Relaxed surfaces of CsMn6Ge2 (P4/mmm)

Miller indices refer to the conventional cell with roughly a = 4.4 Å, c = 10.1 Å. A slab's termination, or an adsorbate's site, needn't be the most stable one. Unless it was free, the lattice is the bulk crystal's, which may come from another functional.

A (111) slab (8 Cs, 16 Ge and 48 Mn atoms, net moment 3.8 μB), relaxed in r2SCAN with the first 22 atoms held:
72
Lattice="6.2513 0 0 0 21.392 0 0 0 28.3369" pbc="T T F"
Mn 0 9.783 12.674
Mn 3.126 9.783 12.674
Mn 0 20.479 12.674
Mn 3.126 20.479 12.674
Ge 0 1.719 13.478
Ge 3.126 12.415 13.478
Mn 1.563 7.861 13.721
Mn 4.689 7.861 13.721
Mn 1.563 18.557 13.721
Mn 4.689 18.557 13.721
Cs 3.126 3.978 14.168
Cs 0 14.674 14.168
Mn 1.563 0.095 14.616
Mn 4.689 0.095 14.616
Mn 1.563 10.791 14.616
Mn 4.689 10.791 14.616
Ge 0 6.237 14.859
Ge 3.126 16.933 14.859
Mn 0 8.869 15.663
Mn 3.126 8.869 15.663
Mn 0 19.565 15.663
Mn 3.126 19.565 15.663
Cs 0 17.1 7.965
Mn 1.398 1.698 8.707
Mn 4.854 1.698 8.707
Ge 0 8.837 8.664
Mn 1.627 12.401 8.676
Mn 4.624 12.401 8.676
Ge 3.126 18.928 8.854
Mn 3.126 21.332 9.693
Mn 3.126 10.546 9.794
Mn 0 10.864 9.852
Mn 0 21.177 9.864
Ge 3.126 2.604 10.302
Ge 0 13.446 10.332
Cs 0 5.004 10.759
Mn 1.455 8.707 10.81
Mn 4.797 8.707 10.81
Mn 1.672 19.381 10.838
Mn 4.58 19.381 10.838
Cs 3.126 15.608 11.169
Mn 1.574 0.985 11.616
Mn 4.677 0.985 11.616
Mn 1.58 11.716 11.605
Mn 4.672 11.716 11.605
Ge 3.126 7.137 11.863
Ge 0 17.812 11.861
Ge 3.126 0.84 16.476
Ge 0 11.515 16.474
Mn 1.546 6.936 16.732
Mn 4.705 6.936 16.732
Mn 1.551 17.667 16.721
Mn 4.7 17.667 16.721
Cs 0 3.044 17.168
Mn 1.671 9.945 17.527
Mn 4.58 9.945 17.527
Mn 1.454 20.663 17.499
Mn 4.797 20.663 17.499
Cs 3.126 13.648 17.578
Ge 3.126 5.205 18.005
Ge 0 16.048 18.035
Mn 3.126 7.788 18.485
Mn 0 8.106 18.543
Mn 3.126 18.867 18.473
Mn 0 18.712 18.643
Ge 0 21.115 19.483
Mn 1.728 16.954 19.63
Mn 4.523 16.954 19.63
Mn 1.499 6.251 19.661
Mn 4.753 6.251 19.661
Ge 3.126 9.815 19.673
Cs 3.126 1.552 20.372
